Relaxed structures from a DFT study of these cases:
- a single W adatom on bare cubic TaN(100), distorted
- a 2-atom W cluster on bare cubic TaN(100), distorted
- a 3-atom W cluster on bare cubic TaN(100), distorted
- a 4-atom W cluster on bare cubic TaN(100), distorted
- a 5-atom W cluster on bare cubic TaN(100), distorted
- a 6-atom W cluster on bare cubic TaN(100), distorted

They can include metastable forms and reference structures, such as a clean host or a free molecule. Learned potentials proposed many of the starting structures, and made any amorphous part.

A slab (N48Ta48W2, net moment 1.9 μB), relaxed in r2SCAN+rVV10 with the first 32 atoms held:
98
Lattice="12.4087 0 0 0 12.4087 0 0 0 23.4" pbc="T T F"
N 0 0 2
N 3.102 0 2
N 6.204 0 2
N 9.307 0 2
Ta 1.551 1.551 2
Ta 4.653 1.551 2
Ta 7.755 1.551 2
Ta 10.858 1.551 2
N 0 3.102 2
N 3.102 3.102 2
N 6.204 3.102 2
N 9.307 3.102 2
Ta 1.551 4.653 2
Ta 4.653 4.653 2
Ta 7.755 4.653 2
Ta 10.858 4.653 2
N 0 6.204 2
N 3.102 6.204 2
N 6.204 6.204 2
N 9.307 6.204 2
Ta 1.551 7.755 2
Ta 4.653 7.755 2
Ta 7.755 7.755 2
Ta 10.858 7.755 2
N 0 9.306 2
N 3.102 9.306 2
N 6.204 9.306 2
N 9.307 9.306 2
Ta 1.551 10.858 2
Ta 4.653 10.858 2
Ta 7.755 10.858 2
Ta 10.858 10.858 2
Ta 9.148 0.021 4.125
N 4.653 1.355 4.099
N 10.88 1.41 4.147
N 1.554 1.761 4.086
Ta 3.299 3.107 4.148
Ta 9.466 3.093 4.122
N 1.595 4.475 4.129
N 10.818 4.846 4.148
N 4.617 4.854 4.109
Ta 2.905 6.225 4.146
Ta 9.135 6.211 4.122
N 4.624 7.572 4.124
N 1.579 7.953 4.106
N 7.768 7.951 4.141
Ta 3.298 9.298 4.147
Ta 9.479 9.316 4.123
N 1.585 10.67 4.133
N 4.613 11.049 4.103
N 10.862 11.035 4.141
Ta 0.145 0.005 4.188
Ta 2.909 0.007 4.15
N 7.739 1.708 4.155
Ta 6.067 3.106 4.188
Ta 12.264 3.144 4.211
N 7.756 4.491 4.15
Ta 0.119 6.204 4.216
Ta 6.311 6.217 4.249
N 10.843 7.578 4.167
Ta 6.08 9.314 4.212
N 7.795 10.681 4.153
Ta 6.355 12.385 4.208
Ta 12.298 9.305 4.253
Ta 1.557 1.517 6.176
Ta 4.651 1.576 6.184
N 9.238 3.109 6.211
Ta 1.514 4.664 6.206
Ta 4.733 4.701 6.208
Ta 4.74 7.741 6.222
Ta 7.656 7.675 6.238
Ta 1.464 7.754 6.21
Ta 1.479 10.8 6.223
Ta 4.701 10.841 6.19
N 9.38 12.403 6.211
Ta 11.007 4.536 6.318
Ta 7.618 4.784 6.294
Ta 10.955 7.827 6.254
Ta 11 10.719 6.292
Ta 7.611 10.962 6.312
Ta 7.574 1.498 6.411
Ta 11.051 1.6 6.403
N 3.136 3.142 6.435
N 3.084 6.224 6.423
N 9.292 6.212 6.359
N 3.124 9.286 6.419
N 9.319 9.297 6.357
N 3.074 12.366 6.433
N 6.156 3.113 6.511
N 0.054 12.391 6.508
N 6.034 0.011 6.594
N 0.18 3.087 6.597
N 12.374 6.182 6.605
N 6.238 9.322 6.599
N 6.143 6.238 6.804
N 0.066 9.267 6.8
W 9.328 0.354 8.15
W 9.299 2.748 8.152

A slab (N48Ta48W2), relaxed in RPBE with the first 32 atoms held:
98
Lattice="12.4087 0 0 0 12.4087 0 0 0 23.4" pbc="T T F"
N 0 0 2
N 3.102 0 2
N 6.204 0 2
N 9.307 0 2
Ta 1.551 1.551 2
Ta 4.653 1.551 2
Ta 7.755 1.551 2
Ta 10.858 1.551 2
N 0 3.102 2
N 3.102 3.102 2
N 6.204 3.102 2
N 9.307 3.102 2
Ta 1.551 4.653 2
Ta 4.653 4.653 2
Ta 7.755 4.653 2
Ta 10.858 4.653 2
N 0 6.204 2
N 3.102 6.204 2
N 6.204 6.204 2
N 9.307 6.204 2
Ta 1.551 7.755 2
Ta 4.653 7.755 2
Ta 7.755 7.755 2
Ta 10.858 7.755 2
N 0 9.306 2
N 3.102 9.306 2
N 6.204 9.306 2
N 9.307 9.306 2
Ta 1.551 10.858 2
Ta 4.653 10.858 2
Ta 7.755 10.858 2
Ta 10.858 10.858 2
N 4.652 1.367 4.129
N 1.552 1.735 4.129
Ta 9.165 0.02 4.168
N 10.875 1.411 4.204
N 7.738 1.691 4.204
Ta 3.271 3.107 4.202
Ta 6.085 3.103 4.229
Ta 9.448 3.081 4.168
Ta 12.278 3.13 4.233
N 1.59 4.49 4.159
N 7.762 4.494 4.191
N 4.633 4.831 4.157
N 10.821 4.814 4.176
Ta 2.949 6.225 4.193
Ta 9.157 6.205 4.19
N 4.652 7.592 4.162
N 10.851 7.582 4.181
N 1.552 7.917 4.162
N 7.762 7.928 4.181
Ta 3.255 9.285 4.193
Ta 9.455 9.305 4.19
N 1.571 10.679 4.157
N 7.791 10.696 4.176
N 4.614 11.02 4.159
N 10.851 11.016 4.19
Ta 0.119 12.407 4.229
Ta 2.933 12.403 4.202
Ta 6.335 12.38 4.233
Ta 0.104 6.193 4.27
Ta 6.312 6.205 4.281
Ta 6.099 9.317 4.268
Ta 12.301 9.304 4.281
N 9.353 0.012 6.299
Ta 1.567 1.54 6.263
Ta 4.637 1.561 6.262
N 9.261 3.089 6.3
Ta 1.513 4.68 6.289
Ta 4.717 4.699 6.299
Ta 4.733 7.741 6.31
Ta 7.677 7.699 6.327
Ta 1.471 7.768 6.311
Ta 10.938 7.81 6.327
Ta 1.487 10.811 6.298
Ta 4.692 10.831 6.289
Ta 10.985 4.615 6.386
Ta 7.632 4.766 6.388
Ta 10.98 10.744 6.388
Ta 7.628 10.896 6.387
Ta 7.569 1.504 6.499
Ta 11.044 1.596 6.499
N 3.127 3.141 6.545
N 3.086 6.228 6.536
N 9.312 6.206 6.481
N 3.118 9.282 6.535
N 9.302 9.303 6.481
N 3.077 12.369 6.545
N 6.141 3.114 6.613
N 0.063 12.395 6.614
N 0.146 3.114 6.684
N 6.058 12.396 6.685
N 12.396 6.206 6.76
N 6.218 9.304 6.756
N 6.162 6.232 6.911
N 0.042 9.278 6.911
W 9.328 0.344 8.273
W 9.285 2.753 8.274

A slab (N48Ta48W3), relaxed in PBEsol with the first 32 atoms held:
99
Lattice="12.4087 0 0 0 12.4087 0 0 0 23.4" pbc="T T F"
N 0 0 2
N 3.102 0 2
N 6.204 0 2
N 9.307 0 2
Ta 1.551 1.551 2
Ta 4.653 1.551 2
Ta 7.755 1.551 2
Ta 10.858 1.551 2
N 0 3.102 2
N 3.102 3.102 2
N 6.204 3.102 2
N 9.307 3.102 2
Ta 1.551 4.653 2
Ta 4.653 4.653 2
Ta 7.755 4.653 2
Ta 10.858 4.653 2
N 0 6.204 2
N 3.102 6.204 2
N 6.204 6.204 2
N 9.307 6.204 2
Ta 1.551 7.755 2
Ta 4.653 7.755 2
Ta 7.755 7.755 2
Ta 10.858 7.755 2
N 0 9.306 2
N 3.102 9.306 2
N 6.204 9.306 2
N 9.307 9.306 2
Ta 1.551 10.858 2
Ta 4.653 10.858 2
Ta 7.755 10.858 2
Ta 10.858 10.858 2
Ta 0.107 0.043 4.142
N 4.634 1.384 4.138
N 10.798 1.405 4.103
N 1.575 1.726 4.121
N 7.758 1.712 4.119
Ta 9.42 3.13 4.147
N 1.536 4.474 4.105
N 7.724 4.503 4.119
N 4.678 4.821 4.105
N 10.869 4.813 4.112
N 4.621 7.58 4.106
N 10.852 7.601 4.137
N 1.559 7.9 4.148
N 7.794 7.925 4.111
Ta 12.296 9.305 4.143
N 1.532 10.721 4.137
N 7.736 10.672 4.099
N 10.862 11.033 4.11
Ta 2.948 12.397 4.111
Ta 3.255 3.103 4.178
Ta 6.061 3.091 4.191
Ta 12.277 3.09 4.182
Ta 0.132 6.216 4.176
Ta 2.963 6.191 4.154
Ta 6.332 6.223 4.183
Ta 9.179 6.2 4.18
Ta 3.246 9.312 4.153
Ta 6.057 9.277 4.155
Ta 9.46 9.311 4.181
N 4.653 10.999 4.172
Ta 6.312 12.403 4.181
Ta 9.154 12.395 4.167
Ta 7.729 1.547 6.208
Ta 1.477 1.577 6.25
Ta 10.85 1.615 6.19
Ta 4.68 4.636 6.203
Ta 10.87 4.638 6.2
Ta 1.531 4.652 6.196
Ta 7.734 4.678 6.213
Ta 7.741 7.718 6.202
N 3.149 9.265 6.215
Ta 7.79 10.87 6.194
Ta 10.793 10.853 6.242
N 3.119 12.406 6.239
Ta 4.724 1.578 6.282
Ta 4.771 7.702 6.255
Ta 10.836 7.749 6.282
N 0.019 9.3 6.276
N 12.258 0.103 6.421
N 3.126 6.16 6.439
Ta 1.503 7.567 6.361
Ta 4.846 10.92 6.385
Ta 1.339 11.081 6.363
N 6.302 0.021 6.536
N 9.297 0.037 6.493
N 3.113 3.089 6.456
N 9.283 3.122 6.494
N 12.362 6.124 6.508
N 9.306 6.19 6.521
N 6.266 9.291 6.466
N 9.289 9.278 6.494
N 6.227 3.12 6.568
N 12.397 3.119 6.571
N 6.225 6.171 6.61
W 2.924 9.502 8.14
W 0.49 9.364 8.207
W 3.079 11.947 8.18

A slab (N48Ta48W3), relaxed in PBEsol with the first 32 atoms held:
99
Lattice="12.4087 0 0 0 12.4087 0 0 0 23.4" pbc="T T F"
N 0 0 2
N 3.102 0 2
N 6.204 0 2
N 9.307 0 2
Ta 1.551 1.551 2
Ta 4.653 1.551 2
Ta 7.755 1.551 2
Ta 10.858 1.551 2
N 0 3.102 2
N 3.102 3.102 2
N 6.204 3.102 2
N 9.307 3.102 2
Ta 1.551 4.653 2
Ta 4.653 4.653 2
Ta 7.755 4.653 2
Ta 10.858 4.653 2
N 0 6.204 2
N 3.102 6.204 2
N 6.204 6.204 2
N 9.307 6.204 2
Ta 1.551 7.755 2
Ta 4.653 7.755 2
Ta 7.755 7.755 2
Ta 10.858 7.755 2
N 0 9.306 2
N 3.102 9.306 2
N 6.204 9.306 2
N 9.307 9.306 2
Ta 1.551 10.858 2
Ta 4.653 10.858 2
Ta 7.755 10.858 2
Ta 10.858 10.858 2
N 4.682 1.379 4.148
N 10.866 1.377 4.104
N 1.547 1.688 4.138
N 7.78 1.71 4.108
Ta 3.262 3.07 4.116
Ta 12.257 3.119 4.147
N 1.562 4.477 4.121
N 7.765 4.491 4.113
N 4.641 4.799 4.137
N 10.854 4.841 4.114
Ta 9.155 6.219 4.145
N 4.635 7.569 4.117
N 10.859 7.595 4.115
N 1.589 7.922 4.103
N 7.764 7.923 4.118
Ta 3.271 9.314 4.147
N 7.762 10.671 4.118
N 4.686 11.017 4.109
N 10.868 11.012 4.131
Ta 0.176 12.374 4.087
Ta 2.959 12.399 4.132
Ta 6.074 3.101 4.192
Ta 9.453 3.111 4.175
Ta 0.139 6.21 4.187
Ta 2.953 6.183 4.162
Ta 6.321 6.192 4.197
Ta 6.085 9.284 4.209
Ta 9.46 9.306 4.188
Ta 12.304 9.318 4.189
N 1.584 10.688 4.175
Ta 6.352 12.399 4.177
Ta 9.175 12.383 4.182
N 12.406 0.007 6.225
Ta 7.772 1.546 6.199
Ta 10.802 1.613 6.23
N 3.096 3.09 6.227
Ta 7.724 4.678 6.202
Ta 10.823 4.657 6.196
Ta 1.505 7.683 6.196
Ta 7.713 7.749 6.209
Ta 4.711 7.789 6.207
Ta 10.863 7.79 6.206
Ta 7.747 10.846 6.208
N 3.136 12.378 6.204
Ta 4.753 4.602 6.297
Ta 1.48 4.73 6.252
Ta 4.767 10.759 6.256
Ta 10.873 10.783 6.282
Ta 4.841 1.62 6.361
Ta 1.33 1.761 6.355
N 12.29 3.224 6.447
N 3.123 6.194 6.419
N 3.111 9.263 6.415
Ta 1.458 10.691 6.409
N 9.291 3.133 6.519
N 9.289 6.223 6.478
N 9.296 9.291 6.532
N 6.243 12.398 6.492
N 9.327 12.387 6.461
N 6.336 3.119 6.551
N 6.191 6.206 6.581
N 12.352 6.211 6.555
N 12.4 9.19 6.556
N 6.256 9.28 6.627
W 2.914 0.206 8.13
W 0.463 0.005 8.172
W 3.05 2.659 8.165

A slab (N48Ta48W3), relaxed in PBEsol with the first 32 atoms held:
99
Lattice="12.4087 0 0 0 12.4087 0 0 0 23.4" pbc="T T F"
N 0 0 2
N 3.102 0 2
N 6.204 0 2
N 9.307 0 2
Ta 1.551 1.551 2
Ta 4.653 1.551 2
Ta 7.755 1.551 2
Ta 10.858 1.551 2
N 0 3.102 2
N 3.102 3.102 2
N 6.204 3.102 2
N 9.307 3.102 2
Ta 1.551 4.653 2
Ta 4.653 4.653 2
Ta 7.755 4.653 2
Ta 10.858 4.653 2
N 0 6.204 2
N 3.102 6.204 2
N 6.204 6.204 2
N 9.307 6.204 2
Ta 1.551 7.755 2
Ta 4.653 7.755 2
Ta 7.755 7.755 2
Ta 10.858 7.755 2
N 0 9.306 2
N 3.102 9.306 2
N 6.204 9.306 2
N 9.307 9.306 2
Ta 1.551 10.858 2
Ta 4.653 10.858 2
Ta 7.755 10.858 2
Ta 10.858 10.858 2
Ta 6.31 0.027 4.142
Ta 9.156 0.008 4.121
N 4.592 1.411 4.118
N 10.851 1.386 4.139
N 1.566 1.73 4.11
N 7.789 1.725 4.122
Ta 3.227 3.149 4.139
N 1.53 4.502 4.121
N 7.765 4.477 4.099
N 4.679 4.82 4.116
N 10.847 4.828 4.117
Ta 2.982 6.189 4.146
N 10.821 7.581 4.112
N 1.579 7.906 4.089
N 7.769 7.919 4.124
Ta 3.273 9.301 4.112
Ta 9.468 9.319 4.13
Ta 12.255 9.284 4.144
N 1.54 10.679 4.076
N 7.749 10.726 4.097
N 4.654 11.014 4.13
Ta 2.952 12.401 4.14
Ta 0.106 0.009 4.188
Ta 6.102 3.093 4.216
Ta 9.48 3.1 4.172
Ta 12.277 3.109 4.197
Ta 0.1 6.207 4.206
Ta 6.334 6.23 4.186
Ta 9.137 6.202 4.154
N 4.651 7.598 4.17
N 10.859 11.008 4.175
Ta 6.096 9.296 4.299
N 9.336 0.025 6.248
Ta 1.524 1.532 6.191
Ta 4.721 1.625 6.199
Ta 7.661 1.592 6.249
Ta 4.722 4.581 6.201
Ta 10.929 4.641 6.217
Ta 1.495 4.685 6.208
Ta 7.723 4.663 6.195
Ta 1.47 7.676 6.169
N 2.943 9.286 6.226
N 9.416 9.273 6.204
Ta 1.521 10.919 6.158
Ta 10.966 1.572 6.288
Ta 10.999 7.643 6.251
Ta 7.716 7.742 6.332
Ta 7.596 10.957 6.308
N 3.116 0.004 6.388
N 6.087 0.041 6.415
N 3.095 3.113 6.442
N 9.328 3.099 6.441
N 3.121 6.212 6.384
N 9.324 6.162 6.402
Ta 4.746 7.813 6.415
N 0.041 9.297 6.421
Ta 4.677 10.749 6.384
Ta 11.047 10.959 6.397
N 6.175 6.16 6.513
N 0.093 0.055 6.589
N 0.041 3.11 6.608
N 6.234 3.126 6.657
N 0.013 6.14 6.706
N 4.907 9.278 7.794
W 9.333 9.554 8.14
W 6.78 9.404 8.161
W 9.246 11.965 8.181

A slab (N48Ta48W3, net moment 0.6 μB), relaxed in r2SCAN+rVV10 with the first 32 atoms held:
99
Lattice="12.4087 0 0 0 12.4087 0 0 0 23.4" pbc="T T F"
N 0 0 2
N 3.102 0 2
N 6.204 0 2
N 9.307 0 2
Ta 1.551 1.551 2
Ta 4.653 1.551 2
Ta 7.755 1.551 2
Ta 10.858 1.551 2
N 0 3.102 2
N 3.102 3.102 2
N 6.204 3.102 2
N 9.307 3.102 2
Ta 1.551 4.653 2
Ta 4.653 4.653 2
Ta 7.755 4.653 2
Ta 10.858 4.653 2
N 0 6.204 2
N 3.102 6.204 2
N 6.204 6.204 2
N 9.307 6.204 2
Ta 1.551 7.755 2
Ta 4.653 7.755 2
Ta 7.755 7.755 2
Ta 10.858 7.755 2
N 0 9.306 2
N 3.102 9.306 2
N 6.204 9.306 2
N 9.307 9.306 2
Ta 1.551 10.858 2
Ta 4.653 10.858 2
Ta 7.755 10.858 2
Ta 10.858 10.858 2
N 4.697 1.375 4.139
N 10.9 1.366 4.084
N 1.539 1.687 4.14
N 7.748 1.741 4.118
Ta 3.279 3.071 4.097
N 7.771 4.476 4.136
N 10.825 4.856 4.126
Ta 2.933 6.197 4.134
Ta 9.115 6.218 4.132
N 10.843 7.579 4.142
N 1.582 7.944 4.11
N 7.783 7.952 4.107
Ta 3.291 9.326 4.122
N 7.802 10.668 4.129
N 4.687 11.034 4.131
N 10.839 11.039 4.143
Ta 0.199 12.352 4.082
Ta 2.949 12.398 4.141
Ta 9.145 0.005 4.163
Ta 9.463 3.101 4.198
Ta 12.255 3.13 4.151
N 1.575 4.472 4.152
N 4.627 4.819 4.151
Ta 0.125 6.211 4.239
Ta 6.319 6.195 4.216
N 4.628 7.574 4.167
Ta 9.505 9.312 4.15
Ta 12.293 9.325 4.238
N 1.6 10.675 4.202
Ta 6.367 12.398 4.207
Ta 6.067 3.117 4.251
Ta 6.092 9.294 4.257
N 12.399 0.054 6.23
Ta 7.75 1.588 6.212
Ta 10.742 1.623 6.218
N 3.084 3.096 6.212
Ta 7.715 4.673 6.225
Ta 10.85 4.657 6.21
Ta 1.485 7.616 6.206
Ta 7.685 7.752 6.208
Ta 10.903 7.775 6.227
Ta 7.718 10.852 6.221
N 3.16 12.376 6.212
Ta 4.764 4.557 6.347
Ta 1.445 4.72 6.29
Ta 4.769 7.826 6.252
Ta 4.8 10.74 6.292
Ta 10.999 10.759 6.318
Ta 4.85 1.641 6.367
Ta 1.345 1.771 6.389
N 3.116 6.181 6.383
N 3.117 9.262 6.368
N 9.319 12.383 6.414
N 6.236 0.01 6.528
N 12.277 3.189 6.471
N 9.281 6.233 6.452
N 9.333 9.306 6.451
Ta 1.432 10.707 6.469
N 9.289 3.159 6.569
N 6.172 6.195 6.62
N 0.045 9.146 6.624
N 6.353 3.13 6.672
N 12.325 6.198 6.676
N 6.295 9.289 6.749
W 2.957 0.217 8.148
W 3.033 2.677 8.178
W 0.504 12.407 8.198

A slab (N48Ta48W3), relaxed in RPBE with the first 32 atoms held:
99
Lattice="12.4087 0 0 0 12.4087 0 0 0 23.4" pbc="T T F"
N 0 0 2
N 3.102 0 2
N 6.204 0 2
N 9.307 0 2
Ta 1.551 1.551 2
Ta 4.653 1.551 2
Ta 7.755 1.551 2
Ta 10.858 1.551 2
N 0 3.102 2
N 3.102 3.102 2
N 6.204 3.102 2
N 9.307 3.102 2
Ta 1.551 4.653 2
Ta 4.653 4.653 2
Ta 7.755 4.653 2
Ta 10.858 4.653 2
N 0 6.204 2
N 3.102 6.204 2
N 6.204 6.204 2
N 9.307 6.204 2
Ta 1.551 7.755 2
Ta 4.653 7.755 2
Ta 7.755 7.755 2
Ta 10.858 7.755 2
N 0 9.306 2
N 3.102 9.306 2
N 6.204 9.306 2
N 9.307 9.306 2
Ta 1.551 10.858 2
Ta 4.653 10.858 2
Ta 7.755 10.858 2
Ta 10.858 10.858 2
N 10.878 1.383 4.146
Ta 3.26 3.073 4.144
Ta 0.168 12.375 4.114
N 4.682 1.386 4.201
N 1.543 1.689 4.182
N 7.767 1.706 4.153
Ta 9.443 3.11 4.242
Ta 12.273 3.124 4.202
N 1.571 4.485 4.181
N 7.762 4.489 4.168
N 4.637 4.797 4.199
N 10.845 4.836 4.17
Ta 2.959 6.189 4.199
Ta 9.15 6.218 4.184
N 4.643 7.58 4.17
N 10.855 7.601 4.168
N 1.58 7.919 4.157
N 7.76 7.921 4.17
Ta 3.262 9.315 4.183
N 1.584 10.698 4.241
N 7.768 10.68 4.167
N 4.675 11.016 4.175
N 10.868 11.01 4.182
Ta 2.965 12.405 4.174
Ta 6.344 12.397 4.24
Ta 9.181 12.386 4.238
Ta 6.077 3.107 4.279
Ta 0.122 6.21 4.265
Ta 6.319 6.19 4.259
Ta 6.095 9.292 4.285
Ta 9.453 9.307 4.265
Ta 12.307 9.321 4.256
N 12.398 0.004 6.308
Ta 7.779 1.571 6.298
Ta 10.78 1.613 6.33
N 3.081 3.092 6.299
Ta 7.736 4.668 6.31
Ta 10.834 4.672 6.297
Ta 1.48 7.674 6.3
Ta 4.734 7.808 6.312
Ta 7.713 7.78 6.32
Ta 10.867 7.774 6.316
Ta 7.744 10.821 6.313
N 3.118 12.396 6.294
Ta 4.755 4.585 6.428
Ta 1.464 4.738 6.37
Ta 4.775 10.755 6.378
Ta 10.867 10.777 6.404
Ta 4.837 1.637 6.476
Ta 1.35 1.74 6.463
N 3.121 6.199 6.492
N 3.107 9.269 6.499
Ta 1.451 10.7 6.543
N 12.293 3.209 6.55
N 9.283 6.226 6.603
N 6.243 12.405 6.606
N 9.318 12.386 6.578
N 6.35 3.125 6.744
N 9.3 3.142 6.696
N 6.193 6.206 6.713
N 12.4 9.19 6.716
N 9.303 9.287 6.706
N 12.349 6.208 6.78
N 6.252 9.286 6.866
W 0.447 0.006 8.318
W 2.925 0.205 8.271
W 3.038 2.691 8.296

A slab (N48Ta48W4), relaxed in PBEsol with the first 32 atoms held:
100
Lattice="12.4087 0 0 0 12.4087 0 0 0 23.4" pbc="T T F"
N 0 0 2
N 3.102 0 2
N 6.204 0 2
N 9.307 0 2
Ta 1.551 1.551 2
Ta 4.653 1.551 2
Ta 7.755 1.551 2
Ta 10.858 1.551 2
N 0 3.102 2
N 3.102 3.102 2
N 6.204 3.102 2
N 9.307 3.102 2
Ta 1.551 4.653 2
Ta 4.653 4.653 2
Ta 7.755 4.653 2
Ta 10.858 4.653 2
N 0 6.204 2
N 3.102 6.204 2
N 6.204 6.204 2
N 9.307 6.204 2
Ta 1.551 7.755 2
Ta 4.653 7.755 2
Ta 7.755 7.755 2
Ta 10.858 7.755 2
N 0 9.306 2
N 3.102 9.306 2
N 6.204 9.306 2
N 9.307 9.306 2
Ta 1.551 10.858 2
Ta 4.653 10.858 2
Ta 7.755 10.858 2
Ta 10.858 10.858 2
N 4.66 1.416 4.045
N 10.871 1.391 4.113
Ta 3.236 3.141 4.091
Ta 6.075 3.146 4.089
N 1.541 4.5 4.139
N 7.782 4.499 4.133
N 10.851 4.832 4.119
N 4.657 7.595 4.11
N 10.86 7.588 4.109
N 1.554 7.932 4.109
N 7.761 7.929 4.117
Ta 3.25 9.315 4.148
Ta 9.462 9.309 4.144
N 1.557 10.692 4.141
N 7.782 10.695 4.136
N 10.849 11.031 4.118
Ta 2.944 12.403 4.113
Ta 6.367 12.395 4.112
Ta 9.167 0.007 4.206
N 1.551 1.717 4.154
N 7.747 1.722 4.153
Ta 9.456 3.108 4.174
Ta 12.28 3.109 4.192
N 4.648 4.824 4.19
Ta 0.127 6.215 4.218
Ta 2.968 6.196 4.175
Ta 6.334 6.192 4.217
Ta 9.165 6.22 4.184
Ta 6.084 9.329 4.201
Ta 12.273 9.321 4.167
N 4.65 11.027 4.157
Ta 0.136 12.404 4.222
N 6.191 0.025 6.246
Ta 10.861 1.523 6.215
Ta 4.645 1.583 6.172
N 3.071 3.143 6.238
N 6.238 3.112 6.244
Ta 10.888 4.672 6.213
Ta 1.516 7.706 6.206
Ta 7.731 7.729 6.215
Ta 10.913 7.731 6.197
Ta 4.708 7.803 6.205
Ta 10.879 10.868 6.207
Ta 1.407 1.508 6.326
Ta 7.904 1.517 6.322
Ta 1.468 4.734 6.287
Ta 7.764 4.728 6.288
Ta 4.687 10.721 6.319
Ta 1.479 10.926 6.305
Ta 7.774 10.919 6.313
N 3.117 12.4 6.25
Ta 4.702 4.822 6.375
N 3.081 9.29 6.409
N 9.323 9.302 6.44
N 9.333 3.13 6.461
N 12.387 3.107 6.511
N 3.105 6.249 6.476
N 9.323 6.23 6.528
N 0.012 9.311 6.519
N 6.272 9.296 6.523
N 9.369 12.376 6.548
N 12.381 6.221 6.646
N 6.217 6.271 6.595
N 12.335 12.396 6.608
W 3.394 0.34 8.209
W 5.917 0.328 8.207
W 3.386 2.859 8.196
W 5.895 2.852 8.206

A slab (N48Ta48W4), relaxed in PBEsol with the first 32 atoms held:
100
Lattice="12.4087 0 0 0 12.4087 0 0 0 23.4" pbc="T T F"
N 0 0 2
N 3.102 0 2
N 6.204 0 2
N 9.307 0 2
Ta 1.551 1.551 2
Ta 4.653 1.551 2
Ta 7.755 1.551 2
Ta 10.858 1.551 2
N 0 3.102 2
N 3.102 3.102 2
N 6.204 3.102 2
N 9.307 3.102 2
Ta 1.551 4.653 2
Ta 4.653 4.653 2
Ta 7.755 4.653 2
Ta 10.858 4.653 2
N 0 6.204 2
N 3.102 6.204 2
N 6.204 6.204 2
N 9.307 6.204 2
Ta 1.551 7.755 2
Ta 4.653 7.755 2
Ta 7.755 7.755 2
Ta 10.858 7.755 2
N 0 9.306 2
N 3.102 9.306 2
N 6.204 9.306 2
N 9.307 9.306 2
Ta 1.551 10.858 2
Ta 4.653 10.858 2
Ta 7.755 10.858 2
Ta 10.858 10.858 2
Ta 0.157 0.006 4.149
N 4.666 1.372 4.113
N 10.872 1.381 4.121
N 1.533 1.714 4.113
N 7.735 1.733 4.11
N 1.537 4.49 4.113
N 7.737 4.471 4.11
N 4.642 4.818 4.118
N 10.874 4.819 4.118
Ta 6.375 6.199 4.139
Ta 9.149 6.178 4.143
N 4.652 7.595 4.128
N 10.848 7.589 4.107
N 1.541 7.936 4.114
N 7.764 7.914 4.095
Ta 6.04 9.301 4.128
Ta 9.457 9.318 4.142
N 1.544 10.692 4.115
N 7.75 10.695 4.113
N 4.667 11.028 4.142
N 10.857 11.05 4.105
Ta 6.364 -0.001 4.152
Ta 9.166 0.012 4.193
Ta 3.212 3.091 4.187
Ta 6.048 3.117 4.156
Ta 9.42 3.111 4.209
Ta 12.26 3.104 4.169
Ta 0.149 6.214 4.162
Ta 2.986 6.215 4.188
Ta 3.228 9.318 4.211
Ta 12.258 9.313 4.173
Ta 2.983 12.402 4.197
Ta 7.813 1.549 6.199
Ta 1.599 1.556 6.208
Ta 4.584 1.604 6.202
Ta 10.807 1.593 6.21
Ta 1.578 4.625 6.199
Ta 10.853 4.558 6.226
N 6.113 6.137 6.199
Ta 1.577 7.769 6.201
Ta 1.593 10.854 6.204
Ta 10.884 10.858 6.183
Ta 4.505 4.538 6.275
Ta 7.835 4.569 6.327
Ta 4.496 7.84 6.332
Ta 10.877 7.804 6.262
Ta 7.915 7.902 6.338
N 6.181 9.341 6.3
Ta 4.55 10.826 6.257
Ta 7.813 10.938 6.265
N 0.013 0.015 6.449
N 6.194 0.02 6.388
N 6.189 3.073 6.409
N 0.01 6.192 6.422
N 9.384 6.169 6.356
N 9.389 9.409 6.385
N 0.005 3.074 6.501
N 3.07 6.194 6.496
N 0.005 9.323 6.507
N 3.105 0.005 6.574
N 9.346 0.009 6.561
N 9.313 3.067 6.62
N 3.015 9.335 6.622
N 3.038 3.067 6.673
W 6.236 6.279 8.19
W 8.67 6.622 8.411
W 6.58 8.712 8.379
W 7.229 7.297 10.28
